Relaxed structures from a DFT study of a free-standing (100) film of 6 cation layers cut from antipolar orthorhombic (Pbca) ZrO2; indexed on a 10.1 × 5.3 × 5.1 Å cell, with 2 H2O taken up on each face per 27 Å² cell

They can include metastable forms, forms that only their symmetry keeps from distorting, and reference structures, such as a clean host or a free molecule. Many lattices were held, and may come from another functional. Learned potentials proposed many of the starting structures, and made any amorphous part.

A film (8 H, 28 O and 12 Zr atoms), relaxed in r2SCAN+rVV10:
48
Lattice="5.0853 0 0 0 5.2627 0 0 0 30.5" pbc="T T F"
H 2.362 1.017 6.983
H 4.905 1.612 6.983
O 1.496 0.641 7.227
O 4.039 1.988 7.228
H 1.699 3.079 7.258
H 4.241 4.815 7.258
O 1.832 3.254 8.194
O 4.375 4.638 8.195
Zr 3.807 2.772 9.057
Zr 1.264 5.12 9.057
O 2.568 1.24 9.994
O 0.025 1.39 9.994
O 0.002 3.911 10.432
O 2.545 3.982 10.432
Zr 3.842 0.163 11.379
Zr 1.3 2.468 11.379
O 0.667 0.657 12.327
O 3.21 1.973 12.327
O 0.661 3.289 13.136
O 3.203 4.604 13.135
Zr 3.833 2.805 14.086
Zr 1.291 5.089 14.086
O 5.075 1.256 15.024
O 2.532 1.375 15.024
O 2.556 3.888 15.475
O 0.013 4.006 15.475
Zr 3.798 0.174 16.413
Zr 1.255 2.457 16.413
O 1.885 0.659 17.364
O 4.428 1.973 17.363
O 1.879 3.29 18.172
O 4.421 4.605 18.173
Zr 3.789 2.795 19.12
Zr 1.246 5.1 19.121
O 2.543 1.28 20.067
O 0.001 1.352 20.067
O 5.063 3.873 20.506
O 2.52 4.022 20.506
Zr 3.824 0.142 21.443
Zr 1.281 2.49 21.443
O 0.713 0.624 22.305
O 3.256 2.008 22.305
H 0.846 0.448 23.241
H 3.389 2.185 23.241
O 1.048 3.274 23.272
O 3.59 4.622 23.272
H 0.182 3.65 23.517
H 2.724 4.246 23.517

A film (8 H, 28 O and 12 Zr atoms), relaxed in r2SCAN+rVV10:
48
Lattice="5.0853 0 0 0 5.2627 0 0 0 30.6" pbc="T T F"
H 0.771 1.083 6.986
H 3.315 1.558 6.984
O 1.566 0.629 7.321
O 4.109 2.012 7.321
H 1.629 3.071 7.377
H 4.171 4.833 7.377
O 1.801 3.254 8.305
O 4.343 4.65 8.305
Zr 3.799 2.775 9.155
Zr 1.256 5.128 9.155
O 2.569 1.242 10.096
O 0.026 1.396 10.096
O 0.007 3.923 10.526
O 2.55 3.978 10.526
Zr 3.843 0.165 11.478
Zr 1.301 2.473 11.477
O 0.667 0.662 12.427
O 3.209 1.976 12.427
O 0.658 3.294 13.233
O 3.201 4.606 13.233
Zr 3.833 2.808 14.185
Zr 1.29 5.092 14.185
O 5.075 1.26 15.123
O 2.533 1.377 15.123
O 2.557 3.891 15.574
O 0.014 4.009 15.574
Zr 3.799 0.177 16.512
Zr 1.256 2.46 16.512
O 1.887 0.662 17.463
O 4.429 1.976 17.462
O 1.881 3.293 18.271
O 4.423 4.608 18.272
Zr 3.792 2.798 19.219
Zr 1.249 5.103 19.219
O 2.546 1.284 20.166
O 0.004 1.355 20.166
O 5.066 3.876 20.605
O 2.524 4.026 20.605
Zr 3.827 0.146 21.541
Zr 1.285 2.494 21.541
O 0.717 0.627 22.403
O 3.259 2.012 22.403
H 0.85 0.452 23.339
H 3.394 2.19 23.338
O 1.053 3.277 23.371
O 3.595 4.626 23.371
H 0.187 3.653 23.616
H 2.729 4.25 23.616

A film (8 H, 28 O and 12 Zr atoms), relaxed in r2SCAN+rVV10:
48
Lattice="5.0853 0 0 0 5.2627 0 0 0 30.7" pbc="T T F"
H 0.647 0.928 6.976
H 3.189 1.708 6.976
O 1.45 0.844 7.509
O 3.993 1.792 7.509
H 4.057 0.121 7.854
H 1.514 2.518 7.852
O 1.826 3.284 8.389
O 4.368 4.616 8.389
Zr 3.77 2.806 9.269
Zr 1.227 5.094 9.269
O 2.547 1.238 10.192
O 0.004 1.398 10.192
O 0.02 3.917 10.661
O 2.562 3.983 10.66
Zr 3.838 0.174 11.587
Zr 1.295 2.463 11.587
O 0.667 0.661 12.533
O 3.209 1.975 12.533
O 0.664 3.29 13.348
O 3.207 4.609 13.348
Zr 3.833 2.81 14.295
Zr 1.29 5.089 14.295
O 5.074 1.258 15.232
O 2.532 1.378 15.232
O 2.555 3.891 15.685
O 0.012 4.008 15.685
Zr 3.797 0.177 16.621
Zr 1.254 2.459 16.621
O 1.884 0.661 17.571
O 4.426 1.976 17.571
O 1.877 3.292 18.381
O 4.42 4.608 18.381
Zr 3.788 2.797 19.328
Zr 1.245 5.102 19.328
O 2.542 1.283 20.275
O 0 1.355 20.275
O 5.062 3.876 20.714
O 2.52 4.025 20.714
Zr 3.823 0.146 21.65
Zr 1.281 2.494 21.65
O 0.713 0.628 22.512
O 3.256 2.012 22.511
H 0.845 0.454 23.449
H 3.39 2.191 23.447
O 1.048 3.277 23.48
O 3.591 4.625 23.48
H 0.183 3.655 23.724
H 2.725 4.25 23.724
